Relaxed structures: R-3m NaInS2(10-14) on Ibam Ba2ZnBi2(011)

2 cells of NaInS2(10-14) on 1 of Ba2ZnBi2(011), with [1-210] along [100]; the film is strained by +1.5% and −4.1% in the plane and +1.1% along its normal. The learned potential PET-MAD placed the film on the substrate, for up to three pairs of terminations. DFT then relaxed up to 6 Å on each side of the interface, with the rest of the substrate held and the rest of the film rigid, and the same atoms of each slab alone.

The interface (14 Ba, 14 Bi, 14 In, 14 Na, 28 S and 7 Zn atoms), relaxed in r2SCAN+rVV10:
91
Lattice="7.3039 0 0 3.6519 8.0205 0 0 0 53.76" pbc="T T F"
Bi 5.774 3.57 6.769
Ba 2.049 3.304 7.064
Zn 6.791 5.756 7.782
Ba 5.768 0.446 8.501
Bi 2.145 0.104 8.63
Bi 8.78 5.234 9.967
Ba 5.037 4.831 10.265
Zn 7.271 7.41 10.93
Ba 1.513 1.924 11.684
Bi 5.179 1.633 11.828
Bi 5.776 6.742 13.263
Ba 9.443 6.451 13.407
Zn 3.652 0.962 14.136
Ba 5.791 3.493 14.865
Bi 2.124 3.202 15.009
Bi 5.179 0.29 16.444
Ba 5.165 8.02 16.588
Zn 3.652 2.53 17.317
Ba 8.817 5.062 18.046
Bi 5.179 4.77 18.19
Bi 2.124 1.859 19.626
Ba 5.791 1.568 19.769
Zn 3.652 4.099 20.498
Ba 5.791 6.63 21.228
Bi 9.428 6.339 21.371
Bi 5.154 3.504 22.816
Ba 8.761 3.264 22.984
Zn 3.753 5.683 23.822
Ba 5.058 0.218 24.117
Bi 5.148 8.018 24.612
Bi 9.488 5.207 26.099
Ba 5.976 5.489 26.812
Zn 10.534 7.6 26.819
Bi 5.614 1.982 26.993
Ba 2.012 2.06 27.457
S 4.084 6.964 29.252
In 5.589 0.835 29.602
S 7.539 6.876 29.881
Na 9.403 4.871 30.137
Na 5.681 4.557 30.329
S 7.548 2.436 30.361
S 3.657 2.494 30.367
In 2.014 0.442 30.574
S 5.64 0.662 32.883
Na 7.534 6.5 32.931
S 1.964 0.535 33.048
In 3.837 2.469 33.006
In 7.425 2.481 32.99
S 1.985 4.306 33.084
S 5.62 4.381 33.07
Na 3.735 6.505 33.101
S 3.805 2.532 35.69
S 7.457 2.532 35.69
Na 1.98 0.358 35.77
Na 5.632 0.358 35.77
In 5.632 4.367 35.767
In 9.284 4.367 35.767
S 3.807 6.202 35.852
S 7.459 6.202 35.852
Na 3.806 2.22 38.541
Na 7.458 2.22 38.541
S 5.631 4.394 38.461
S 9.283 4.394 38.461
In 3.806 6.229 38.538
In 7.458 6.229 38.538
S 1.981 0.044 38.623
S 5.633 0.044 38.623
S 3.805 6.257 41.232
S 7.457 6.257 41.232
In 1.98 0.071 41.309
In 5.632 0.071 41.309
Na 1.98 4.083 41.312
Na 5.632 4.083 41.312
S 3.807 1.907 41.394
S 7.459 1.907 41.394
S 1.98 0.11 44.017
S 5.631 0.11 44.017
In 3.806 1.934 44.099
In 7.458 1.934 44.099
S 1.982 3.805 44.056
S 5.633 3.805 44.056
Na 3.807 5.982 44.131
Na 7.458 5.982 44.131
In 1.981 3.956 46.615
In 5.633 3.956 46.615
S 3.806 2.086 46.775
S 7.458 2.086 46.775
Na 5.635 7.856 46.89
Na 9.287 7.856 46.89
S 3.807 5.652 47.042
S 7.459 5.652 47.042

The strained slab of R-3m NaInS2(10-14) alone (14 In, 14 Na and 28 S atoms), relaxed in r2SCAN+rVV10:
56
Lattice="7.3039 0 0 3.6519 8.0205 0 0 0 30.24" pbc="T T F"
S 3.813 6.813 6.618
S 7.465 6.813 6.617
Na 5.638 4.607 6.771
Na 9.293 4.606 6.775
S 3.811 2.356 6.887
S 7.463 2.357 6.885
In 1.986 0.487 7.046
In 5.639 0.488 7.046
Na 3.814 6.478 9.53
Na 7.461 6.478 9.53
S 1.985 0.635 9.608
S 5.637 0.635 9.608
In 3.812 2.507 9.563
In 7.464 2.507 9.562
S 1.986 4.331 9.647
S 5.638 4.331 9.647
S 3.811 2.536 12.271
S 7.463 2.536 12.271
In 5.638 4.371 12.348
In 9.29 4.371 12.348
Na 1.986 0.362 12.351
Na 5.638 0.362 12.351
S 3.813 6.206 12.433
S 7.465 6.206 12.433
S 5.637 4.398 15.042
S 9.289 4.398 15.042
Na 3.812 2.224 15.122
Na 7.464 2.224 15.122
In 3.812 6.233 15.119
In 7.464 6.233 15.119
S 1.987 0.048 15.204
S 5.639 0.048 15.204
S 3.811 6.261 17.814
S 7.463 6.261 17.814
In 1.986 0.075 17.89
In 5.638 0.075 17.89
Na 1.986 4.086 17.893
Na 5.638 4.086 17.893
S 3.813 1.91 17.976
S 7.465 1.91 17.976
S 1.985 0.114 20.598
S 5.637 0.114 20.598
S 1.987 3.809 20.637
S 5.639 3.809 20.637
In 3.812 1.938 20.68
In 7.464 1.938 20.68
Na 3.812 5.986 20.712
Na 7.464 5.986 20.712
In 1.987 3.96 23.197
In 5.639 3.96 23.197
S 3.812 2.09 23.356
S 7.464 2.09 23.356
Na 5.641 7.86 23.471
Na 9.293 7.86 23.471
S 3.813 5.656 23.623
S 7.465 5.656 23.623
